Relaxed crystal structures

AlI3Cl6 (C2/c), relaxed in r2SCAN+rVV10:
{"group": "C2/c", "cell": {"a": 27.284, "b": 7.106, "c": 14.033, "beta": 109.98}, "sites": [["Al", "8f", 0.1314, 0.0504, 0.4631], ["I", "8f", 0.027, 0.2209, 0.5954], ["I", "8f", 0.1152, 0.454, 0.7147], ["I", "8f", 0.2069, 0.3415, 0.3335], ["Cl", "8f", 0.041, 0.4193, 0.8965], ["Cl", "8f", 0.0655, 0.0856, 0.3311], ["Cl", "8f", 0.1084, 0.0318, 0.092], ["Cl", "8f", 0.1674, 0.3303, 0.4993], ["Cl", "8f", 0.1881, 0.1437, 0.9533], ["Cl", "8f", 0.2477, 0.3438, 0.2097]]}

RbAlI3 (P21/c), relaxed in r2SCAN+rVV10:
{"group": "P2_1/c", "cell": {"a": 7.928, "b": 9.376, "c": 13.715, "beta": 123.01}, "sites": [["Rb", "4e", 0.1946, 0.1259, 0.2483], ["Al", "4e", 0.1242, 0.5961, 0.0589], ["I", "4e", 0.0729, 0.1834, 0.9355], ["I", "4e", 0.3105, 0.6898, 0.9636], ["I", "4e", 0.3804, 0.5082, 0.269]]}

AlTeI (P21/c), relaxed in r2SCAN+rVV10:
{"group": "P2_1/c", "cell": {"a": 8.231, "b": 7.315, "c": 7.977, "beta": 116.74}, "sites": [["Al", "4e", 0.0592, 0.1931, 0.4141], ["Te", "4e", 0.1524, 0.6556, 0.9139], ["I", "4e", 0.3506, 0.1407, 0.1115]]}

HgAlI4 (P-1), relaxed in r2SCAN+rVV10:
{"group": "P-1", "cell": {"a": 7.274, "b": 7.194, "c": 10.455, "alpha": 76.16, "beta": 83.49, "gamma": 60.53}, "sites": [["Hg", "2i", -0.0008, -0.0458, 0.3865], ["Al", "2i", 0.3466, 0.3917, 0.2613], ["I", "2i", 0.0154, 0.7691, 0.1733], ["I", "2i", 0.3207, 0.1117, 0.1689], ["I", "2i", 0.3231, 0.5823, 0.8203], ["I", "2i", 0.3311, 0.3287, 0.5083]]}

AlSbI6 (C2/m), relaxed in r2SCAN+rVV10:
{"group": "C2/m", "cell": {"a": 15.704, "b": 13.087, "c": 7.286, "beta": 115.61}, "sites": [["Al", "4i", 0.2034, 0, 0.369], ["Sb", "4g", 0, 0.199, 0], ["I", "4i", 0.1473, 0, 0.9805], ["I", "4i", 0.378, 0, 0.5551], ["I", "8j", 0.1165, 0.3339, 0.9314], ["I", "8j", 0.1307, 0.1593, 0.4605]]}

AlSbI6 (P21/m), relaxed in r2SCAN+rVV10:
{"group": "P2_1/m", "cell": {"a": 11.65, "b": 9.89, "c": 7.71, "beta": 116.63}, "sites": [["Sb", "2e", 0.2635, 0.25, 0.0527], ["Al", "2e", 0.879, 0.25, -0.0291], ["I", "2e", 0.0753, 0.25, 0.2949], ["I", "2e", 0.9306, 0.25, 0.6876], ["I", "2e", 0.4908, 0.25, 0.3902], ["I", "2e", 0.3694, 0.25, 0.7968], ["I", "4f", 0.7202, 0.4376, -0.0393]]}
